Relaxed structures from a DFT study of the As vacancy at the As core of the 30° Shockley partial in GaAs (F-43m)

They can include metastable forms and reference structures, such as a clean host or a free molecule. Learned potentials proposed many of the starting structures, and made any amorphous part.

The defect in the dipole's cell (As287Ga288, net moment 1 μB), relaxed in r2SCAN:
575
Lattice="21.4436 -19.6645 0.9696 20.3312 19.6645 -0.8532 0 0 16.0337" pbc="T T T"
As 12.497 9.401 -0.367
Ga 28.729 10.246 -0.273
As 17.189 6.126 -0.192
As 24.152 6.127 -0.152
Ga 19.511 6.939 -0.154
Ga 26.459 6.946 -0.201
As 19.492 9.394 -0.163
As 26.433 9.402 -0.201
Ga 14.83 10.21 -0.236
Ga 21.81 10.21 -0.153
As 14.86 12.672 -0.205
Ga 24.215 3.673 -0.101
As 21.819 12.667 -0.113
Ga 17.192 13.485 -0.128
Ga 24.132 13.486 -0.137
As 24.168 15.943 -0.052
Ga 15.191 0.399 0.042
As 17.259 15.941 -0.039
Ga 19.591 16.775 -0.009
Ga 13.008 -2.911 0.245
Ga 26.862 -2.857 0.231
As 31.647 -3.585 0.392
Ga 10.725 -6.222 0.515
Ga 31.627 -6.067 0.491
As 10.744 -3.788 0.503
As 8.404 -6.977 0.614
Ga 6.142 -2.907 0.745
Ga 34.004 -2.807 0.863
As 6.304 -0.433 0.886
Ga 4.006 0.433 1.008
As 41.232 -0.426 1.112
Ga 38.94 0.412 1.168
As 4.229 2.886 1.21
Ga 6.579 3.691 1.25
As 34.166 -0.365 1.285
As 6.641 6.146 1.369
Ga 34.488 3.75 1.51
As 34.526 6.193 1.54
Ga 8.99 6.923 1.537
As 11.305 2.643 1.622
Ga 11.331 10.25 1.609
As 32.189 2.997 1.677
As 13.647 6.055 1.704
Ga 29.908 7.002 1.677
As 29.893 9.443 1.703
Ga 11.339 0.097 1.775
Ga 13.659 3.565 1.769
Ga 27.677 3.681 1.85
As 27.621 6.138 1.793
Ga 15.983 6.903 1.795
As 15.987 9.371 1.78
As 22.971 9.399 1.846
Ga 18.316 10.195 1.837
Ga 25.284 10.222 1.813
As 18.423 2.853 1.895
As 25.38 2.857 1.906
Ga 20.738 3.67 1.912
As 20.679 6.124 1.857
Ga 22.994 6.942 1.853
As 18.339 12.657 1.878
As 25.29 12.683 1.85
Ga 20.661 13.48 1.9
As 23.216 -0.42 2.038
As 30.044 -0.407 1.952
Ga 25.517 0.403 2.003
As 20.715 15.939 1.988
Ga 23.032 16.772 1.974
As 16.264 -0.424 2.092
Ga 18.563 0.404 2.054
As 18.733 -16.789 2.214
Ga 21.044 -15.957 2.181
As 21.045 -3.686 2.179
Ga 16.403 -2.875 2.202
Ga 23.356 -2.871 2.183
As 21.108 -13.503 2.253
Ga 16.499 -12.669 2.315
Ga 23.427 -12.683 2.261
As 16.504 -10.22 2.335
As 23.452 -10.227 2.287
Ga 18.812 -9.405 2.289
Ga 25.776 -9.413 2.328
As 18.792 -6.954 2.267
As 25.77 -6.957 2.3
Ga 14.163 -6.148 2.348
Ga 21.103 -6.138 2.25
As 14.11 -3.699 2.291
As 28.055 -3.679 2.278
Ga 30.375 -2.82 2.318
Ga 28.096 -6.135 2.372
Ga 32.171 0.656 2.378
As 30.453 -10.263 2.475
Ga 11.877 -9.43 2.471
As 11.867 -6.984 2.507
As 32.797 -6.937 2.531
Ga 9.645 -2.85 2.497
Ga 7.272 -6.154 2.636
As 7.324 -3.677 2.704
Ga 35.139 -6.152 2.756
As 35.195 -3.694 2.845
Ga 37.551 -2.891 2.943
As 2.855 -0.425 2.988
Ga 0.562 0.421 3.039
Ga 7.183 0.499 2.958
As 37.794 -0.437 3.154
Ga 35.51 0.367 3.25
As 7.776 2.841 3.277
As 35.616 2.857 3.464
Ga 10.194 3.546 3.585
As 10.158 6.04 3.572
Ga 33.378 6.994 3.565
As 12.492 9.388 3.638
Ga 31.082 3.849 3.692
As 31.049 6.265 3.684
Ga 12.486 6.908 3.682
Ga 28.735 10.224 3.728
As 14.888 2.822 3.817
As 28.84 2.863 3.841
As 17.173 6.106 3.814
Ga 26.462 6.948 3.803
As 19.485 9.383 3.843
As 26.432 9.4 3.805
Ga 14.824 10.208 3.77
As 14.848 12.674 3.804
As 21.912 2.852 3.924
Ga 17.224 3.65 3.874
Ga 24.215 3.669 3.904
As 24.157 6.124 3.854
Ga 19.499 6.926 3.852
Ga 21.804 10.203 3.854
As 21.816 12.66 3.892
Ga 17.18 13.482 3.884
Ga 24.129 13.479 3.871
As 12.583 -0.474 4.041
As 19.76 -0.421 4.045
Ga 14.95 0.373 4.016
Ga 22.055 0.401 4.031
Ga 28.913 0.381 3.976
As 17.237 15.94 3.98
As 24.172 15.937 3.95
Ga 19.565 16.773 4.005
As 26.627 -0.422 4.05
As 22.186 -16.782 4.179
Ga 17.578 -15.964 4.235
Ga 24.512 -15.95 4.19
As 17.578 -3.693 4.203
As 24.533 -3.692 4.211
Ga 19.878 -2.872 4.172
Ga 26.85 -2.866 4.246
As 17.64 -13.506 4.301
As 24.584 -13.497 4.269
Ga 19.949 -12.684 4.266
Ga 26.916 -12.684 4.33
As 19.967 -10.228 4.29
As 26.952 -10.223 4.347
Ga 22.283 -9.41 4.287
As 15.332 -6.965 4.334
As 22.268 -6.957 4.264
Ga 17.635 -6.143 4.273
Ga 24.588 -6.145 4.288
Ga 12.943 -2.883 4.303
As 13.049 -10.235 4.443
Ga 15.351 -9.412 4.351
As 29.302 -6.936 4.402
As 31.663 -3.584 4.397
Ga 29.289 -9.41 4.451
Ga 10.677 -6.161 4.507
Ga 31.633 -6.068 4.496
As 8.387 -6.991 4.623
As 10.653 -3.684 4.553
Ga 6.157 -2.929 4.747
Ga 34.043 -2.845 4.856
Ga 32.256 0.651 4.862
As 6.309 -0.461 4.972
Ga 3.999 0.429 5.005
As 41.164 -0.425 5.137
Ga 38.872 0.413 5.208
As 4.228 2.88 5.221
As 34.38 -0.431 5.28
Ga 6.578 3.683 5.292
As 6.641 6.141 5.367
Ga 34.509 3.754 5.489
As 34.533 6.195 5.549
Ga 8.99 6.914 5.543
As 32.227 2.977 5.641
Ga 11.33 10.248 5.615
As 11.377 2.762 5.695
As 13.671 6.102 5.72
Ga 29.901 7.006 5.715
As 29.89 9.444 5.723
Ga 13.712 3.636 5.795
Ga 27.668 3.683 5.828
As 27.615 6.14 5.801
Ga 16.003 6.926 5.804
As 15.996 9.386 5.785
Ga 18.323 10.201 5.844
Ga 25.267 10.193 5.822
As 30.242 -0.35 5.946
As 18.422 2.849 5.896
As 25.373 2.855 5.915
Ga 20.737 3.664 5.915
As 20.674 6.116 5.862
Ga 22.988 6.93 5.857
As 22.958 9.382 5.854
As 25.257 12.643 5.863
As 18.343 12.659 5.882
Ga 20.663 13.481 5.905
As 16.255 -0.429 6.001
Ga 18.558 0.399 6.006
Ga 25.482 0.401 6.04
As 20.715 15.938 5.987
Ga 23.029 16.774 5.976
As 23.192 -0.424 6.062
As 18.716 -16.788 6.226
Ga 21.03 -15.954 6.194
As 21.042 -3.688 6.192
Ga 16.413 -2.875 6.196
Ga 23.352 -2.874 6.194
Ga 11.603 0.337 6.181
As 21.101 -13.5 6.264
Ga 16.504 -12.667 6.321
Ga 23.42 -12.676 6.273
As 16.506 -10.219 6.347
As 23.451 -10.221 6.295
Ga 18.814 -9.406 6.3
Ga 25.778 -9.405 6.339
As 18.792 -6.955 6.281
As 25.778 -6.947 6.308
Ga 14.168 -6.168 6.342
Ga 21.102 -6.14 6.262
As 14.13 -3.72 6.275
As 28.078 -3.659 6.282
Ga 30.404 -2.784 6.315
Ga 28.107 -6.121 6.377
As 30.453 -10.271 6.478
Ga 11.879 -9.448 6.453
As 11.873 -7.009 6.457
As 32.793 -6.939 6.54
Ga 7.228 -6.218 6.654
As 7.223 -3.778 6.741
Ga 9.521 -3.015 6.652
Ga 35.133 -6.152 6.775
As 35.178 -3.691 6.88
Ga 37.529 -2.879 6.964
As 2.833 -0.423 6.977
Ga 0.554 0.423 7.022
Ga 7.341 0.453 7.029
As 37.711 -0.419 7.209
As 9.503 -0.617 7.256
Ga 35.414 0.445 7.34
As 7.755 2.867 7.306
As 35.598 2.904 7.486
Ga 10.157 3.602 7.616
As 10.156 6.08 7.592
Ga 33.372 6.993 7.575
As 12.496 9.405 7.648
Ga 31.084 3.73 7.679
As 31.068 6.183 7.684
Ga 12.491 6.931 7.696
Ga 28.724 10.224 7.741
As 14.944 2.845 7.829
As 28.811 2.886 7.84
As 17.193 6.128 7.824
Ga 26.455 6.935 7.814
As 26.427 9.387 7.815
Ga 14.832 10.212 7.779
As 14.859 12.674 7.81
Ga 28.999 0.441 7.911
As 21.907 2.849 7.933
Ga 17.256 3.677 7.884
Ga 24.213 3.668 7.913
As 24.148 6.12 7.863
Ga 19.514 6.938 7.861
As 19.489 9.391 7.853
Ga 21.806 10.204 7.863
As 21.808 12.659 7.903
Ga 17.191 13.485 7.889
Ga 24.117 13.475 7.882
As 19.712 -0.419 8.048
As 26.698 -0.409 8.028
Ga 15.205 0.403 8.028
Ga 22.016 0.397 8.042
As 17.253 15.941 7.978
As 24.14 15.93 7.963
Ga 19.583 16.776 8.012
As 12.959 -0.468 8.081
As 22.183 -16.782 8.184
Ga 24.508 -15.947 8.201
As 17.567 -3.689 8.212
As 24.543 -3.683 8.217
Ga 19.868 -2.868 8.181
Ga 26.862 -2.857 8.247
Ga 17.577 -15.959 8.252
As 17.638 -13.502 8.313
As 24.583 -13.494 8.274
Ga 19.948 -12.682 8.278
Ga 26.918 -12.691 8.338
As 19.97 -10.226 8.3
Ga 22.285 -9.408 8.297
As 15.319 -6.966 8.347
As 22.274 -6.953 8.272
Ga 17.624 -6.142 8.282
Ga 24.594 -6.138 8.295
Ga 12.993 -2.925 8.287
As 26.952 -10.228 8.353
Ga 15.341 -9.416 8.361
As 29.298 -6.938 8.41
As 31.647 -3.585 8.409
As 13.031 -10.223 8.458
Ga 29.288 -9.413 8.456
Ga 10.734 -6.305 8.502
Ga 31.628 -6.068 8.506
As 10.762 -3.897 8.512
As 8.395 -7.008 8.63
Ga 6.102 -2.903 8.764
Ga 34.005 -2.807 8.88
As 6.134 -0.429 8.937
Ga 3.9 0.45 9.023
As 41.213 -0.425 9.145
Ga 38.927 0.412 9.193
As 4.218 2.892 9.232
As 34.171 -0.365 9.304
Ga 6.58 3.696 9.303
As 6.637 6.152 9.387
Ga 34.488 3.751 9.53
As 34.524 6.194 9.564
Ga 8.985 6.935 9.561
Ga 11.332 10.256 9.626
As 11.43 2.813 9.675
As 32.189 2.998 9.696
As 13.692 6.131 9.725
Ga 29.906 6.999 9.696
As 29.892 9.439 9.722
As 9.586 -0.617 9.782
Ga 13.748 3.675 9.793
As 27.62 6.136 9.811
Ga 16.02 6.946 9.814
As 16.005 9.402 9.797
Ga 25.274 10.203 9.829
As 18.433 2.856 9.911
As 25.377 2.856 9.923
Ga 20.744 3.671 9.927
Ga 27.676 3.679 9.867
As 20.68 6.123 9.874
Ga 22.992 6.936 9.869
As 22.964 9.39 9.863
Ga 18.33 10.213 9.855
As 18.346 12.67 9.896
As 25.27 12.655 9.865
Ga 20.666 13.487 9.92
As 30.045 -0.406 9.97
Ga 11.779 0.396 10.018
Ga 25.513 0.403 10.018
As 20.717 15.944 10.007
Ga 23.031 16.778 9.996
As 16.288 -0.419 10.086
As 23.21 -0.419 10.051
Ga 18.58 0.406 10.057
As 18.725 -16.789 10.233
Ga 21.035 -15.955 10.202
As 21.046 -3.685 10.195
Ga 16.416 -2.871 10.215
Ga 23.356 -2.87 10.199
As 21.104 -13.5 10.272
Ga 16.498 -12.671 10.333
Ga 23.423 -12.679 10.283
As 23.45 -10.224 10.305
Ga 18.812 -9.406 10.307
Ga 25.775 -9.41 10.346
As 18.792 -6.955 10.285
As 25.77 -6.954 10.317
Ga 21.103 -6.138 10.267
As 14.127 -3.712 10.302
As 28.055 -3.678 10.295
Ga 30.376 -2.82 10.334
As 16.504 -10.223 10.353
Ga 14.163 -6.163 10.361
Ga 28.097 -6.135 10.387
Ga 9.57 -3.002 10.443
Ga 32.173 0.656 10.397
As 30.452 -10.254 10.49
Ga 11.878 -9.437 10.494
As 11.867 -6.995 10.527
As 32.798 -6.932 10.548
Ga 7.241 -6.195 10.649
As 7.263 -3.751 10.707
Ga 35.141 -6.149 10.774
Ga 7.507 0.414 10.806
As 35.196 -3.691 10.864
Ga 37.553 -2.89 10.964
As 2.837 -0.423 11.03
Ga 0.554 0.423 11.075
As 37.796 -0.437 11.184
Ga 35.511 0.367 11.275
As 7.805 2.835 11.281
As 35.616 2.857 11.484
Ga 10.185 3.599 11.611
As 10.167 6.082 11.591
Ga 33.375 7.002 11.59
Ga 31.082 3.851 11.711
As 31.048 6.267 11.704
Ga 12.497 6.936 11.704
As 12.5 9.41 11.658
Ga 28.739 10.235 11.747
As 14.934 2.858 11.839
As 17.194 6.129 11.834
Ga 26.464 6.952 11.821
As 26.436 9.405 11.823
Ga 14.832 10.223 11.79
As 14.854 12.685 11.823
As 21.913 2.855 11.944
As 28.839 2.864 11.859
Ga 17.255 3.675 11.896
Ga 24.216 3.672 11.923
As 24.159 6.127 11.872
Ga 19.515 6.941 11.871
As 19.496 9.396 11.861
Ga 21.813 10.213 11.872
As 21.827 12.67 11.91
Ga 17.187 13.49 11.904
Ga 24.141 13.492 11.887
Ga 22.055 0.403 12.049
Ga 28.91 0.382 11.993
As 17.246 15.946 12.001
As 24.198 15.951 11.962
Ga 19.576 16.776 12.028
As 12.786 -0.439 12.104
As 19.76 -0.417 12.063
As 26.624 -0.421 12.066
Ga 15.086 0.412 12.059
As 22.183 -16.78 12.197
Ga 24.509 -15.947 12.21
As 17.583 -3.691 12.219
As 24.532 -3.69 12.229
Ga 19.882 -2.868 12.189
Ga 17.577 -15.964 12.256
As 17.64 -13.506 12.321
As 24.584 -13.493 12.288
Ga 19.949 -12.683 12.286
Ga 26.915 -12.676 12.349
As 19.967 -10.227 12.309
Ga 22.283 -9.409 12.306
As 22.268 -6.955 12.282
Ga 17.634 -6.143 12.29
Ga 24.588 -6.143 12.306
Ga 12.949 -2.888 12.287
Ga 26.85 -2.866 12.263
As 26.952 -10.217 12.364
Ga 15.351 -9.414 12.368
As 15.332 -6.97 12.351
As 29.302 -6.931 12.419
As 31.663 -3.582 12.415
As 13.045 -10.224 12.473
Ga 29.288 -9.404 12.469
Ga 10.68 -6.121 12.518
Ga 31.634 -6.066 12.514
As 10.647 -3.648 12.532
As 8.395 -6.981 12.636
Ga 6.185 -2.888 12.76
Ga 34.044 -2.845 12.874
As 6.441 -0.429 12.883
Ga 32.254 0.651 12.881
Ga 4.12 0.42 12.981
As 41.178 -0.424 13.177
Ga 38.882 0.413 13.239
As 4.251 2.879 13.222
As 34.377 -0.431 13.301
Ga 6.596 3.685 13.273
As 6.648 6.145 13.377
Ga 34.509 3.755 13.507
As 34.534 6.197 13.568
Ga 8.99 6.933 13.56
Ga 11.332 10.255 13.636
As 11.398 2.804 13.689
As 32.226 2.977 13.659
As 13.684 6.121 13.737
Ga 29.902 7.016 13.735
As 29.89 9.456 13.744
Ga 13.722 3.659 13.803
Ga 27.669 3.687 13.846
As 27.617 6.145 13.82
Ga 16.013 6.941 13.82
As 16.004 9.399 13.803
Ga 25.279 10.213 13.839
As 18.43 2.856 13.923
As 25.373 2.858 13.933
Ga 20.742 3.671 13.938
As 20.681 6.125 13.883
Ga 22.995 6.94 13.876
As 22.968 9.395 13.872
Ga 18.331 10.211 13.862
As 18.354 12.668 13.901
As 25.28 12.667 13.879
Ga 20.675 13.49 13.923
As 30.24 -0.35 13.962
Ga 18.584 0.406 14.043
As 20.739 15.948 14.006
Ga 23.061 16.783 13.987
As 16.293 -0.422 14.057
As 23.189 -0.421 14.082
Ga 11.617 0.371 14.101
Ga 25.48 0.403 14.058
As 18.719 -16.787 14.245
Ga 21.034 -15.956 14.212
As 21.041 -3.686 14.211
Ga 16.416 -2.873 14.208
Ga 23.351 -2.871 14.213
As 21.103 -13.501 14.283
Ga 16.504 -12.665 14.34
Ga 23.423 -12.676 14.292
As 23.453 -10.22 14.314
Ga 18.813 -9.404 14.318
As 18.79 -6.953 14.299
As 25.778 -6.946 14.326
Ga 21.101 -6.138 14.28
As 14.132 -3.722 14.271
As 28.077 -3.659 14.3
Ga 30.403 -2.783 14.333
As 16.505 -10.217 14.366
Ga 25.779 -9.405 14.357
Ga 14.168 -6.165 14.355
Ga 28.108 -6.12 14.395
As 30.454 -10.256 14.497
Ga 11.871 -9.41 14.48
As 11.857 -6.96 14.488
As 32.795 -6.933 14.56
Ga 9.558 -2.857 14.638
Ga 7.252 -6.173 14.664
As 7.277 -3.729 14.746
Ga 35.135 -6.149 14.794
As 35.181 -3.689 14.899
Ga 37.532 -2.879 14.983
As 2.931 -0.416 14.975
Ga 0.622 0.419 15.042
Ga 7.533 0.436 14.961
As 37.71 -0.419 15.23
As 9.702 -0.517 15.303
As 7.76 2.872 15.293
Ga 35.414 0.445 15.358
As 35.6 2.903 15.502
Ga 10.138 3.596 15.615
As 10.157 6.077 15.599
Ga 33.37 7 15.59
Ga 31.084 3.732 15.695
As 31.069 6.186 15.7
Ga 12.486 6.925 15.712
As 14.928 2.836 15.844
Ga 28.999 0.442 15.928
As 28.812 2.887 15.857
Ga 17.242 3.675 15.905
As 12.946 -0.472 16.048
As 26.698 -0.409 16.044
As 21.909 2.852 15.955
As 19.717 -0.416 16.084
Ga 22.02 0.399 16.069
As 22.2 -16.784 16.197
Ga 24.525 -15.956 16.201
As 17.561 -3.686 16.231
As 24.542 -3.683 16.235
Ga 19.865 -2.867 16.201
Ga 17.58 -15.959 16.269
As 17.639 -13.502 16.331
As 24.592 -13.501 16.289
Ga 19.95 -12.681 16.295
Ga 26.925 -12.695 16.347
As 19.971 -10.226 16.317
Ga 22.286 -9.407 16.314
As 22.274 -6.953 16.29
Ga 17.621 -6.139 16.3
Ga 24.594 -6.138 16.313
As 26.955 -10.231 16.371
Ga 15.34 -9.409 16.379
As 15.315 -6.959 16.365
As 29.298 -6.937 16.429
As 13.029 -10.213 16.471
Ga 29.288 -9.411 16.476
